Relaxed point defects in CdY2S4 (Fd-3m)

Each is one defect in a periodic cell, named by the atoms that it adds and removes. Nearby atoms may have rearranged, and its site needn't be the most stable one. Unless it was free, the lattice is the bulk crystal's, which may come from another functional.

One S vacancy (Cd10S39Y20), relaxed in r2SCAN:
69
Lattice="11.2496 0 0 5.6248 -5.6248 11.2496 -11.2496 -5.6248 -16.8744" pbc="T T T"
Y -2.741 -5.652 -14.066
S -5.532 -5.535 -14.115
S -0.051 -5.69 -13.962
Cd -7.002 -7.045 -12.64
S -0.074 -8.377 -11.316
S -2.742 -5.71 -11.325
Y -0.006 -5.644 -11.283
S 2.746 -5.533 -11.178
Cd -4.238 -4.248 -9.859
S -2.873 -8.506 -8.507
S 0.071 -5.558 -8.519
S 2.729 -2.896 -8.487
Y -5.604 -8.44 -8.369
S 2.896 -8.379 -8.355
S -5.716 -5.696 -8.361
Y 2.798 -5.661 -8.424
Y -0.027 -2.833 -8.429
Cd -1.386 -7.044 -7.02
S 5.577 -8.344 -5.668
S 2.873 -5.71 -5.692
S -0.098 -2.749 -5.701
Y 2.889 -8.46 -5.624
Y 5.613 -5.666 -5.625
Y -2.838 -2.812 -5.645
S 2.726 -11.185 -5.543
S 0.096 -8.511 -5.518
S -2.884 -5.566 -5.523
S 5.688 -2.905 -5.545
Cd 1.395 -4.224 -4.22
Cd -3.507 -9.167 -3.532
S 2.765 -8.514 -2.868
S 5.725 -5.565 -2.876
S 8.355 -2.872 -2.889
Y 0.124 -8.461 -2.822
Y 8.429 -5.516 -2.821
Y 5.589 -2.811 -2.813
S -0.121 -5.752 -2.748
S 2.864 -2.743 -2.72
Cd 4.225 -7.003 -1.368
Cd 9.87 -1.377 -1.371
S -0.12 -8.378 -0.116
S 8.494 -5.755 -0.118
S 5.551 -2.756 -0.077
Y -0.005 -5.627 0.002
Y 2.809 -2.746 0.025
S 2.914 -0.051 -0.033
Y 5.602 -0.01 0.011
S 5.725 -8.514 0.069
Y 8.429 -8.458 0.116
S 2.72 -5.531 0.074
S 0.067 -2.911 0.076
Cd 7.022 -4.232 1.408
S 11.316 -5.542 2.727
Y 2.806 -5.619 2.808
S 2.75 -2.896 2.758
Y 11.263 -2.762 2.82
S 2.869 -8.368 2.872
S 5.546 -5.722 2.892
S 8.516 -2.759 2.887
Cd 9.856 -6.998 4.25
S 2.886 -5.715 5.545
Y 5.628 -5.628 5.638
Y 8.437 -2.828 5.634
S 8.358 -5.56 5.741
S 5.704 -2.897 5.735
Cd 12.653 -4.233 7.037
S 5.7 -5.552 8.363
S 11.178 -5.714 8.519
Y 8.435 -5.613 8.517
